Relaxed structures from a DFT study of B at the Σ11 (113)[1-10] symmetric tilt grain boundary in fcc Ir

They can include metastable forms and reference structures, such as a clean host or a free molecule. Learned potentials proposed many of the starting structures, and made any amorphous part.

A periodic cell (1 B and 154 Ir atoms), relaxed in r2SCAN with the first 21 atoms held:
155
Lattice="9.5158 -4.5086 0 0 9.0173 0 0 0 25.7641" pbc="T T T"
Ir 7.477 -2.276 0
Ir 0.68 2.233 0
Ir 3.399 2.233 0
Ir 6.117 2.233 0
Ir 8.836 2.233 0
Ir 2.039 6.741 0
Ir 4.758 6.741 0
Ir 2.039 0.203 1.291
Ir 4.758 0.203 1.291
Ir 7.477 0.203 1.291
Ir 0.68 4.712 1.291
Ir 3.399 4.712 1.291
Ir 6.117 4.712 1.291
Ir 8.836 4.712 1.291
Ir 2.039 0.203 24.473
Ir 4.758 0.203 24.473
Ir 7.477 0.203 24.473
Ir 0.68 4.712 24.473
Ir 3.399 4.712 24.473
Ir 6.117 4.712 24.473
Ir 8.836 4.712 24.473
Ir 6.12 -1.839 2.338
Ir 8.838 -1.838 2.34
Ir 2.041 2.67 2.339
Ir 4.76 2.67 2.34
Ir 7.478 2.67 2.338
Ir 0.681 7.179 2.339
Ir 3.401 7.179 2.339
Ir 0.678 0.622 3.552
Ir 3.397 0.622 3.553
Ir 6.116 0.621 3.551
Ir 8.835 0.621 3.551
Ir 2.038 5.13 3.553
Ir 4.756 5.131 3.551
Ir 7.475 5.13 3.551
Ir 4.757 -1.435 4.688
Ir 7.476 -1.435 4.688
Ir 0.679 3.074 4.689
Ir 3.397 3.074 4.689
Ir 6.116 3.074 4.688
Ir 8.835 3.073 4.687
Ir 2.038 7.582 4.686
Ir 8.838 -3.48 5.857
Ir 2.04 1.028 5.856
Ir 4.759 1.029 5.857
Ir 7.478 1.029 5.856
Ir 0.681 5.538 5.858
Ir 3.4 5.537 5.858
Ir 6.119 5.536 5.855
Ir 3.399 -1.022 7.006
Ir 6.122 -1.022 6.997
Ir 8.836 -1.02 7.007
Ir 2.038 3.487 7.008
Ir 4.756 3.489 7.007
Ir 7.47 3.487 6.998
Ir 0.677 7.995 7.006
Ir 7.475 -3.066 8.174
Ir 0.68 1.44 8.177
Ir 3.4 1.441 8.177
Ir 6.12 1.442 8.175
Ir 8.835 1.441 8.175
Ir 2.04 5.947 8.174
Ir 4.761 5.95 8.175
Ir 2.04 -0.622 9.294
Ir 4.769 -0.612 9.296
Ir 7.477 -0.614 9.315
Ir 0.679 3.893 9.318
Ir 3.402 3.892 9.318
Ir 6.119 3.895 9.316
Ir 8.829 3.896 9.297
Ir 6.117 -2.66 10.531
Ir 8.816 -2.658 10.511
Ir 7.474 1.849 10.532
Ir 2.038 1.861 10.486
Ir 4.774 1.85 10.51
Ir 0.674 6.348 10.519
Ir 3.401 6.347 10.518
Ir 0.644 -0.238 11.572
Ir 3.432 -0.239 11.571
Ir 6.115 -0.193 11.584
Ir 8.829 -0.187 11.582
Ir 2.038 4.332 11.581
Ir 4.763 4.321 11.582
Ir 7.478 4.316 11.585
Ir 4.772 -2.24 12.88
Ir 7.485 -2.225 12.88
B 2.04 0.732 12.884
Ir 0.643 2.33 12.879
Ir 3.441 2.329 12.88
Ir 6.114 2.283 12.88
Ir 8.828 2.268 12.88
Ir 2.042 6.741 12.88
Ir 0.648 -0.243 14.193
Ir 3.436 -0.241 14.193
Ir 6.119 -0.195 14.178
Ir 8.833 -0.19 14.182
Ir 2.041 4.33 14.183
Ir 4.767 4.318 14.181
Ir 7.481 4.313 14.178
Ir 6.119 -2.662 15.231
Ir 7.476 1.847 15.231
Ir 0.677 6.343 15.245
Ir 3.403 6.344 15.244
Ir 8.819 -2.661 15.252
Ir 4.777 1.848 15.252
Ir 2.04 1.858 15.276
Ir 7.478 -0.614 16.448
Ir 0.679 3.891 16.446
Ir 3.402 3.892 16.445
Ir 6.12 3.894 16.448
Ir 2.041 -0.623 16.47
Ir 4.768 -0.613 16.466
Ir 8.828 3.896 16.466
Ir 7.475 -3.067 17.588
Ir 0.68 1.439 17.586
Ir 3.4 1.439 17.586
Ir 6.12 1.441 17.589
Ir 8.834 1.44 17.587
Ir 2.04 5.946 17.589
Ir 4.761 5.949 17.587
Ir 3.401 -1.024 18.759
Ir 6.124 -1.023 18.765
Ir 8.838 -1.022 18.757
Ir 2.04 3.485 18.756
Ir 4.758 3.487 18.756
Ir 7.473 3.485 18.766
Ir 0.679 7.992 18.758
Ir 8.839 -3.481 19.906
Ir 2.041 1.027 19.907
Ir 4.759 1.027 19.906
Ir 7.479 1.027 19.907
Ir 0.681 5.537 19.905
Ir 3.4 5.537 19.905
Ir 6.119 5.536 19.907
Ir 4.761 -1.437 21.076
Ir 7.48 -1.437 21.076
Ir 0.682 3.072 21.074
Ir 3.401 3.072 21.074
Ir 6.119 3.072 21.075
Ir 8.838 3.071 21.076
Ir 2.042 7.58 21.077
Ir 0.681 0.62 22.211
Ir 3.4 0.62 22.211
Ir 6.119 0.62 22.213
Ir 8.838 0.62 22.212
Ir 2.041 5.129 22.211
Ir 4.758 5.129 22.213
Ir 7.477 5.128 22.213
Ir 6.12 -1.838 23.425
Ir 8.838 -1.838 23.424
Ir 2.041 2.67 23.425
Ir 4.76 2.67 23.424
Ir 7.478 2.67 23.425
Ir 0.681 7.179 23.425
Ir 3.401 7.179 23.425

A periodic cell (1 B and 153 Ir atoms), relaxed in r2SCAN with the first 21 atoms held:
154
Lattice="9.5158 -4.5086 0 0 9.0173 0 0 0 25.7641" pbc="T T T"
Ir 7.477 -2.276 0
Ir 0.68 2.233 0
Ir 3.399 2.233 0
Ir 6.117 2.233 0
Ir 8.836 2.233 0
Ir 2.039 6.741 0
Ir 4.758 6.741 0
Ir 2.039 0.203 1.291
Ir 4.758 0.203 1.291
Ir 7.477 0.203 1.291
Ir 0.68 4.712 1.291
Ir 3.399 4.712 1.291
Ir 6.117 4.712 1.291
Ir 8.836 4.712 1.291
Ir 2.039 0.203 24.473
Ir 4.758 0.203 24.473
Ir 7.477 0.203 24.473
Ir 0.68 4.712 24.473
Ir 3.399 4.712 24.473
Ir 6.117 4.712 24.473
Ir 8.836 4.712 24.473
Ir 6.119 -1.839 2.347
Ir 8.837 -1.839 2.345
Ir 2.041 2.668 2.342
Ir 4.76 2.669 2.343
Ir 7.476 2.67 2.349
Ir 0.68 7.177 2.343
Ir 3.4 7.177 2.345
Ir 0.677 0.617 3.557
Ir 3.396 0.618 3.556
Ir 6.114 0.619 3.559
Ir 8.832 0.62 3.56
Ir 2.037 5.126 3.561
Ir 4.754 5.127 3.558
Ir 7.474 5.127 3.559
Ir 4.754 -1.44 4.697
Ir 7.482 -1.439 4.709
Ir 0.679 3.068 4.694
Ir 3.393 3.07 4.695
Ir 6.105 3.07 4.712
Ir 8.833 3.069 4.699
Ir 2.035 7.578 4.7
Ir 8.837 -3.485 5.863
Ir 2.038 1.024 5.87
Ir 4.752 1.023 5.863
Ir 7.475 1.021 5.87
Ir 0.679 5.53 5.871
Ir 3.394 5.531 5.873
Ir 6.115 5.529 5.867
Ir 3.392 -1.029 7.02
Ir 6.106 -1.032 7.009
Ir 8.832 -1.028 7.022
Ir 2.035 3.482 7.026
Ir 4.751 3.483 7.024
Ir 7.471 3.48 7.019
Ir 0.674 7.985 7.019
Ir 7.477 -3.085 8.191
Ir 0.685 1.435 8.185
Ir 3.39 1.441 8.192
Ir 6.106 1.424 8.193
Ir 8.839 1.433 8.202
Ir 2.041 5.944 8.223
Ir 4.755 5.941 8.194
Ir 2.03 -0.627 9.343
Ir 4.745 -0.619 9.327
Ir 7.47 -0.613 9.306
Ir 0.7 3.875 9.322
Ir 6.108 3.89 9.329
Ir 8.835 3.885 9.33
Ir 3.37 3.893 9.355
Ir 6.113 -2.666 10.539
Ir 8.852 -2.671 10.52
Ir 7.456 1.841 10.524
Ir 2.041 1.871 10.549
Ir 4.728 1.864 10.545
Ir 0.706 6.312 10.539
Ir 3.406 6.332 10.533
Ir 8.817 -0.282 11.563
Ir 0.671 -0.18 11.591
Ir 3.392 -0.192 11.596
Ir 6.103 -0.193 11.586
Ir 4.732 4.306 11.582
Ir 7.474 4.308 11.586
B 0.841 5.165 12.537
Ir 4.749 -2.245 12.866
Ir 7.471 -2.235 12.879
Ir 0.684 2.26 12.86
Ir 3.401 2.297 12.857
Ir 6.125 2.276 12.877
Ir 8.821 2.281 12.89
Ir 2.078 6.824 12.878
Ir 2.041 4.317 14.038
Ir 0.684 -0.175 14.174
Ir 3.413 -0.185 14.18
Ir 6.119 -0.199 14.17
Ir 8.836 -0.205 14.171
Ir 4.74 4.307 14.151
Ir 7.482 4.319 14.174
Ir 6.118 -2.664 15.218
Ir 8.839 -2.663 15.233
Ir 7.469 1.847 15.232
Ir 2.049 1.873 15.184
Ir 4.76 1.856 15.225
Ir 0.687 6.373 15.246
Ir 3.405 6.356 15.227
Ir 2.047 -0.611 16.436
Ir 4.764 -0.613 16.437
Ir 7.479 -0.609 16.435
Ir 0.701 3.895 16.432
Ir 3.41 3.896 16.448
Ir 6.118 3.899 16.429
Ir 8.841 3.899 16.438
Ir 7.479 -3.064 17.575
Ir 0.688 1.443 17.572
Ir 3.399 1.444 17.571
Ir 6.117 1.444 17.576
Ir 8.842 1.444 17.57
Ir 2.045 5.951 17.569
Ir 4.761 5.953 17.572
Ir 3.403 -1.019 18.747
Ir 6.122 -1.02 18.749
Ir 8.848 -1.017 18.729
Ir 2.044 3.49 18.74
Ir 4.763 3.49 18.744
Ir 7.482 3.49 18.744
Ir 0.684 7.998 18.745
Ir 8.841 -3.477 19.895
Ir 2.044 1.03 19.896
Ir 4.762 1.028 19.898
Ir 7.483 1.03 19.893
Ir 0.685 5.539 19.896
Ir 3.403 5.538 19.898
Ir 6.123 5.539 19.896
Ir 4.762 -1.435 21.067
Ir 7.485 -1.434 21.062
Ir 0.684 3.074 21.067
Ir 3.402 3.074 21.068
Ir 6.118 3.075 21.06
Ir 8.84 3.074 21.066
Ir 2.043 7.582 21.068
Ir 0.683 0.622 22.205
Ir 3.401 0.622 22.208
Ir 6.12 0.621 22.204
Ir 8.838 0.621 22.204
Ir 2.041 5.13 22.206
Ir 4.761 5.13 22.206
Ir 7.481 5.131 22.204
Ir 6.12 -1.838 23.422
Ir 8.838 -1.837 23.42
Ir 2.042 2.672 23.42
Ir 4.762 2.671 23.42
Ir 7.478 2.671 23.42
Ir 0.681 7.179 23.42
Ir 3.402 7.18 23.421

A periodic cell (1 B and 154 Ir atoms), relaxed in r2SCAN with the first 21 atoms held:
155
Lattice="9.5158 -4.5086 0 0 9.0173 0 0 0 25.7641" pbc="T T T"
Ir 7.477 -2.276 0
Ir 0.68 2.233 0
Ir 3.399 2.233 0
Ir 6.117 2.233 0
Ir 8.836 2.233 0
Ir 2.039 6.741 0
Ir 4.758 6.741 0
Ir 2.039 0.203 1.291
Ir 4.758 0.203 1.291
Ir 7.477 0.203 1.291
Ir 0.68 4.712 1.291
Ir 3.399 4.712 1.291
Ir 6.117 4.712 1.291
Ir 8.836 4.712 1.291
Ir 2.039 0.203 24.473
Ir 4.758 0.203 24.473
Ir 7.477 0.203 24.473
Ir 0.68 4.712 24.473
Ir 3.399 4.712 24.473
Ir 6.117 4.712 24.473
Ir 8.836 4.712 24.473
Ir 6.119 -1.837 2.338
Ir 8.838 -1.837 2.338
Ir 2.042 2.67 2.335
Ir 4.761 2.672 2.339
Ir 7.48 2.672 2.338
Ir 0.682 7.178 2.34
Ir 3.4 7.178 2.34
Ir 0.674 0.618 3.549
Ir 3.401 0.619 3.548
Ir 6.119 0.625 3.551
Ir 8.833 0.624 3.551
Ir 2.038 5.13 3.551
Ir 4.758 5.132 3.551
Ir 7.473 5.134 3.551
Ir 4.759 -1.435 4.687
Ir 7.474 -1.433 4.689
Ir 0.673 3.066 4.682
Ir 3.404 3.066 4.682
Ir 6.119 3.076 4.689
Ir 8.833 3.073 4.687
Ir 2.038 7.578 4.687
Ir 8.828 -3.481 5.847
Ir 2.04 1.01 5.839
Ir 4.769 1.027 5.846
Ir 7.479 1.035 5.855
Ir 0.673 5.543 5.86
Ir 3.408 5.543 5.86
Ir 6.117 5.543 5.856
Ir 2.039 3.529 6.923
Ir 3.398 -1.032 7.011
Ir 6.116 -1.021 7.016
Ir 8.81 -1.016 7.003
Ir 4.782 3.493 7.002
Ir 7.475 3.488 7.016
Ir 0.677 7.985 7.01
Ir 7.463 -3.064 8.191
Ir 0.589 1.357 8.153
Ir 3.492 1.357 8.153
Ir 6.133 1.444 8.191
Ir 8.826 1.448 8.177
Ir 2.04 5.97 8.183
Ir 4.77 5.956 8.178
B 2.04 2.642 8.807
Ir 2.041 -0.639 9.347
Ir 4.768 -0.628 9.344
Ir 7.464 -0.623 9.336
Ir 6.132 3.885 9.336
Ir 8.828 3.881 9.344
Ir 0.586 3.976 9.367
Ir 3.494 3.976 9.368
Ir 6.115 -2.669 10.553
Ir 8.814 -2.675 10.571
Ir 4.777 1.833 10.571
Ir 7.475 1.84 10.553
Ir 0.677 6.352 10.562
Ir 3.399 6.353 10.563
Ir 2.038 1.792 10.694
Ir 0.663 -0.219 11.613
Ir 3.413 -0.22 11.615
Ir 6.115 -0.21 11.614
Ir 8.82 -0.205 11.626
Ir 2.038 4.327 11.632
Ir 4.773 4.303 11.626
Ir 7.478 4.299 11.614
Ir 4.765 -2.232 12.907
Ir 7.476 -2.234 12.906
Ir 0.667 2.285 12.923
Ir 3.416 2.285 12.922
Ir 6.123 2.276 12.905
Ir 8.834 2.277 12.907
Ir 2.041 6.789 12.905
Ir 0.682 -0.199 14.192
Ir 3.403 -0.199 14.193
Ir 6.12 -0.199 14.193
Ir 8.836 -0.195 14.199
Ir 2.042 4.312 14.2
Ir 4.763 4.314 14.198
Ir 7.479 4.31 14.193
Ir 6.119 -2.665 15.246
Ir 8.837 -2.666 15.247
Ir 2.04 1.843 15.247
Ir 4.759 1.843 15.248
Ir 7.477 1.844 15.246
Ir 0.681 6.35 15.246
Ir 3.399 6.351 15.246
Ir 2.041 -0.617 16.455
Ir 4.76 -0.615 16.457
Ir 7.479 -0.614 16.457
Ir 0.682 3.893 16.46
Ir 3.399 3.892 16.46
Ir 6.118 3.895 16.457
Ir 8.837 3.894 16.456
Ir 7.476 -3.067 17.594
Ir 0.679 1.442 17.593
Ir 3.4 1.441 17.593
Ir 6.119 1.442 17.594
Ir 8.836 1.442 17.593
Ir 2.039 5.951 17.593
Ir 4.758 5.95 17.593
Ir 3.399 -1.022 18.761
Ir 6.118 -1.022 18.761
Ir 8.836 -1.023 18.762
Ir 2.04 3.485 18.763
Ir 4.76 3.486 18.762
Ir 7.478 3.487 18.761
Ir 0.681 7.995 18.761
Ir 8.838 -3.481 19.91
Ir 2.041 1.027 19.909
Ir 4.76 1.027 19.91
Ir 7.479 1.027 19.911
Ir 0.682 5.536 19.91
Ir 3.4 5.536 19.91
Ir 6.119 5.536 19.911
Ir 4.76 -1.436 21.078
Ir 7.479 -1.437 21.078
Ir 0.682 3.072 21.079
Ir 3.401 3.072 21.078
Ir 6.12 3.072 21.078
Ir 8.839 3.072 21.079
Ir 2.041 7.581 21.079
Ir 0.681 0.621 22.213
Ir 3.399 0.621 22.213
Ir 6.118 0.62 22.214
Ir 8.838 0.62 22.213
Ir 2.041 5.129 22.213
Ir 4.759 5.129 22.213
Ir 7.478 5.129 22.213
Ir 6.119 -1.838 23.426
Ir 8.838 -1.838 23.427
Ir 2.041 2.671 23.426
Ir 4.76 2.67 23.427
Ir 7.479 2.671 23.426
Ir 0.682 7.179 23.427
Ir 3.4 7.179 23.427

A periodic cell (1 B and 154 Ir atoms), relaxed in r2SCAN with the first 21 atoms held:
155
Lattice="9.5158 -4.5086 0 0 9.0173 0 0 0 25.7641" pbc="T T T"
Ir 7.477 -2.276 0
Ir 0.68 2.233 0
Ir 3.399 2.233 0
Ir 6.117 2.233 0
Ir 8.836 2.233 0
Ir 2.039 6.741 0
Ir 4.758 6.741 0
Ir 2.039 0.203 1.291
Ir 4.758 0.203 1.291
Ir 7.477 0.203 1.291
Ir 0.68 4.712 1.291
Ir 3.399 4.712 1.291
Ir 6.117 4.712 1.291
Ir 8.836 4.712 1.291
Ir 2.039 0.203 24.473
Ir 4.758 0.203 24.473
Ir 7.477 0.203 24.473
Ir 0.68 4.712 24.473
Ir 3.399 4.712 24.473
Ir 6.117 4.712 24.473
Ir 8.836 4.712 24.473
Ir 6.118 -1.838 2.336
Ir 8.837 -1.838 2.338
Ir 2.042 2.671 2.338
Ir 4.762 2.671 2.336
Ir 7.478 2.671 2.339
Ir 0.681 7.179 2.338
Ir 3.401 7.181 2.339
Ir 0.678 0.622 3.55
Ir 3.399 0.624 3.55
Ir 6.118 0.624 3.548
Ir 4.755 5.133 3.548
Ir 8.835 0.625 3.551
Ir 2.038 5.134 3.551
Ir 7.474 5.132 3.551
Ir 4.758 -1.431 4.688
Ir 7.476 -1.431 4.686
Ir 0.679 3.075 4.681
Ir 3.397 3.078 4.686
Ir 6.115 3.078 4.688
Ir 8.835 3.076 4.687
Ir 2.038 7.585 4.687
Ir 2.044 1.028 5.849
Ir 8.833 -3.481 5.85
Ir 4.762 1.034 5.853
Ir 7.476 1.033 5.853
Ir 0.681 5.541 5.854
Ir 3.401 5.541 5.853
Ir 6.115 5.543 5.853
Ir 3.399 -1.017 7.001
Ir 6.113 -1.015 7.002
Ir 8.827 -1.025 6.997
Ir 2.046 3.483 6.996
Ir 4.761 3.494 7.001
Ir 7.473 3.492 7.001
Ir 0.678 7.995 7.005
Ir 0.68 1.43 8.148
Ir 7.468 -3.063 8.162
Ir 3.408 1.445 8.162
Ir 6.118 1.452 8.174
Ir 8.826 1.452 8.174
Ir 2.05 5.961 8.175
Ir 4.758 5.96 8.174
Ir 0.68 3.948 9.212
Ir 2.041 -0.617 9.316
Ir 4.757 -0.612 9.319
Ir 7.451 -0.606 9.308
Ir 3.425 3.903 9.308
Ir 6.119 3.897 9.319
Ir 8.835 3.891 9.315
Ir 6.106 -2.657 10.54
Ir 8.746 -2.736 10.481
Ir 2.126 1.775 10.482
Ir 4.765 1.851 10.539
Ir 7.464 1.853 10.519
Ir 0.679 6.379 10.523
Ir 3.407 6.361 10.519
B 0.676 3.09 11.097
Ir 0.678 -0.215 11.602
Ir 3.404 -0.202 11.606
Ir 6.104 -0.197 11.597
Ir 4.768 4.311 11.598
Ir 7.469 4.306 11.606
Ir 8.747 -0.099 11.677
Ir 2.122 4.408 11.676
Ir 4.76 -2.23 12.89
Ir 7.457 -2.242 12.909
Ir 3.424 2.266 12.909
Ir 6.12 2.28 12.89
Ir 8.84 2.301 12.893
Ir 2.041 6.81 12.894
Ir 0.683 2.221 13.01
Ir 0.682 -0.193 14.192
Ir 3.405 -0.206 14.189
Ir 6.117 -0.205 14.187
Ir 8.831 -0.207 14.222
Ir 2.049 4.302 14.221
Ir 4.763 4.305 14.187
Ir 7.476 4.303 14.189
Ir 6.115 -2.671 15.243
Ir 4.762 1.838 15.243
Ir 7.474 1.838 15.241
Ir 3.403 6.348 15.241
Ir 0.68 6.35 15.241
Ir 8.823 -2.674 15.264
Ir 2.054 1.835 15.266
Ir 2.043 -0.621 16.455
Ir 4.761 -0.619 16.455
Ir 7.474 -0.619 16.463
Ir 0.682 3.887 16.465
Ir 3.404 3.889 16.463
Ir 6.117 3.89 16.455
Ir 8.835 3.887 16.454
Ir 7.473 -3.072 17.598
Ir 0.68 1.436 17.598
Ir 3.403 1.437 17.598
Ir 6.118 1.439 17.591
Ir 8.836 1.439 17.591
Ir 2.04 5.947 17.591
Ir 4.758 5.947 17.591
Ir 3.4 -1.025 18.761
Ir 6.117 -1.025 18.765
Ir 8.836 -1.026 18.766
Ir 2.041 3.483 18.765
Ir 4.76 3.483 18.765
Ir 7.478 3.483 18.761
Ir 0.68 7.991 18.759
Ir 8.836 -3.484 19.91
Ir 2.042 1.025 19.91
Ir 4.763 1.025 19.912
Ir 7.479 1.025 19.91
Ir 0.682 5.534 19.909
Ir 3.4 5.534 19.91
Ir 6.116 5.533 19.912
Ir 4.759 -1.439 21.08
Ir 7.478 -1.439 21.081
Ir 0.682 3.069 21.079
Ir 3.402 3.07 21.081
Ir 6.121 3.07 21.08
Ir 8.839 3.07 21.078
Ir 2.041 7.579 21.078
Ir 0.681 0.619 22.213
Ir 3.399 0.619 22.214
Ir 6.119 0.619 22.215
Ir 8.838 0.619 22.213
Ir 2.04 5.127 22.213
Ir 4.758 5.127 22.214
Ir 7.478 5.128 22.214
Ir 6.119 -1.839 23.427
Ir 8.838 -1.838 23.427
Ir 2.041 2.669 23.427
Ir 4.76 2.669 23.427
Ir 7.479 2.669 23.427
Ir 0.681 7.179 23.426
Ir 3.4 7.178 23.427

A periodic cell (1 B and 153 Ir atoms), relaxed in r2SCAN with the first 21 atoms held:
154
Lattice="9.5158 -4.5086 0 0 9.0173 0 0 0 25.7641" pbc="T T T"
Ir 7.477 -2.276 0
Ir 0.68 2.233 0
Ir 3.399 2.233 0
Ir 6.117 2.233 0
Ir 8.836 2.233 0
Ir 2.039 6.741 0
Ir 4.758 6.741 0
Ir 2.039 0.203 1.291
Ir 4.758 0.203 1.291
Ir 7.477 0.203 1.291
Ir 0.68 4.712 1.291
Ir 3.399 4.712 1.291
Ir 6.117 4.712 1.291
Ir 8.836 4.712 1.291
Ir 2.039 0.203 24.473
Ir 4.758 0.203 24.473
Ir 7.477 0.203 24.473
Ir 0.68 4.712 24.473
Ir 3.399 4.712 24.473
Ir 6.117 4.712 24.473
Ir 8.836 4.712 24.473
Ir 6.121 -1.839 2.343
Ir 8.838 -1.838 2.346
Ir 2.041 2.671 2.343
Ir 4.761 2.671 2.343
Ir 7.479 2.671 2.345
Ir 0.681 7.178 2.344
Ir 3.401 7.178 2.342
Ir 0.679 0.621 3.558
Ir 3.397 0.62 3.556
Ir 6.117 0.621 3.556
Ir 8.833 0.621 3.558
Ir 2.038 5.129 3.558
Ir 4.756 5.129 3.556
Ir 7.478 5.13 3.558
Ir 4.757 -1.437 4.693
Ir 7.476 -1.435 4.697
Ir 0.68 3.074 4.696
Ir 3.398 3.072 4.697
Ir 6.115 3.073 4.697
Ir 8.834 3.072 4.696
Ir 2.039 7.58 4.692
Ir 8.844 -3.481 5.875
Ir 2.042 1.027 5.862
Ir 4.757 1.027 5.863
Ir 7.471 1.028 5.875
Ir 0.68 5.534 5.865
Ir 3.399 5.534 5.867
Ir 6.12 5.534 5.864
Ir 3.399 -1.022 7.016
Ir 6.117 -1.024 7.005
Ir 8.834 -1.022 7.02
Ir 2.038 3.484 7.02
Ir 4.756 3.487 7.02
Ir 7.475 3.487 7.013
Ir 0.681 7.993 7.01
Ir 7.475 -3.07 8.185
Ir 0.68 1.441 8.189
Ir 3.396 1.443 8.194
Ir 6.119 1.442 8.185
Ir 8.835 1.436 8.184
Ir 2.04 5.944 8.185
Ir 4.761 5.947 8.186
Ir 2.047 -0.619 9.308
Ir 4.758 -0.609 9.315
Ir 7.467 -0.625 9.334
Ir 0.684 3.889 9.334
Ir 6.117 3.895 9.332
Ir 8.842 3.885 9.321
Ir 3.404 3.881 9.351
Ir 6.109 -2.662 10.54
Ir 8.821 -2.654 10.518
Ir 2.055 1.864 10.546
Ir 7.463 1.854 10.535
Ir 3.399 6.334 10.528
Ir 0.676 6.356 10.523
Ir 4.761 1.859 10.556
Ir 0.674 -0.212 11.584
Ir 3.424 -0.2 11.589
Ir 6.099 -0.173 11.59
Ir 8.834 -0.191 11.588
Ir 2.054 4.327 11.605
Ir 4.743 4.303 11.611
Ir 7.48 4.312 11.591
Ir 4.772 -2.233 12.88
Ir 7.482 -2.237 12.882
B 2.175 0.921 12.888
Ir 0.68 2.333 12.878
Ir 6.114 2.297 12.881
Ir 8.828 2.271 12.88
Ir 2.027 6.751 12.879
Ir 0.678 -0.22 14.181
Ir 3.429 -0.206 14.175
Ir 6.103 -0.175 14.173
Ir 8.838 -0.197 14.177
Ir 2.058 4.323 14.157
Ir 4.745 4.298 14.152
Ir 7.482 4.31 14.173
Ir 6.111 -2.664 15.222
Ir 8.822 -2.657 15.245
Ir 2.057 1.862 15.216
Ir 4.764 1.856 15.208
Ir 7.466 1.852 15.227
Ir 3.401 6.33 15.235
Ir 0.678 6.351 15.239
Ir 4.757 -0.61 16.448
Ir 7.468 -0.626 16.429
Ir 0.685 3.887 16.429
Ir 3.404 3.88 16.412
Ir 6.117 3.893 16.432
Ir 8.842 3.884 16.442
Ir 2.048 -0.621 16.456
Ir 7.475 -3.072 17.578
Ir 0.679 1.439 17.575
Ir 3.395 1.441 17.57
Ir 6.119 1.441 17.578
Ir 8.834 1.434 17.579
Ir 2.04 5.942 17.578
Ir 4.76 5.945 17.577
Ir 3.401 -1.023 18.748
Ir 8.835 -1.024 18.744
Ir 2.039 3.483 18.744
Ir 4.757 3.485 18.743
Ir 6.119 -1.025 18.759
Ir 7.477 3.485 18.751
Ir 0.683 7.99 18.752
Ir 8.844 -3.482 19.887
Ir 2.042 1.025 19.901
Ir 4.758 1.026 19.899
Ir 7.472 1.027 19.888
Ir 0.68 5.533 19.898
Ir 3.4 5.532 19.897
Ir 6.12 5.533 19.897
Ir 4.76 -1.439 21.071
Ir 7.48 -1.438 21.068
Ir 0.683 3.072 21.067
Ir 3.401 3.07 21.067
Ir 6.118 3.072 21.067
Ir 8.837 3.071 21.068
Ir 2.041 7.578 21.072
Ir 0.68 0.619 22.205
Ir 3.4 0.62 22.208
Ir 6.119 0.619 22.207
Ir 8.836 0.619 22.206
Ir 2.04 5.128 22.206
Ir 4.758 5.128 22.208
Ir 7.479 5.128 22.206
Ir 6.121 -1.84 23.42
Ir 8.838 -1.837 23.418
Ir 2.041 2.671 23.421
Ir 4.761 2.67 23.421
Ir 7.478 2.671 23.418
Ir 0.68 7.178 23.421
Ir 3.401 7.178 23.421
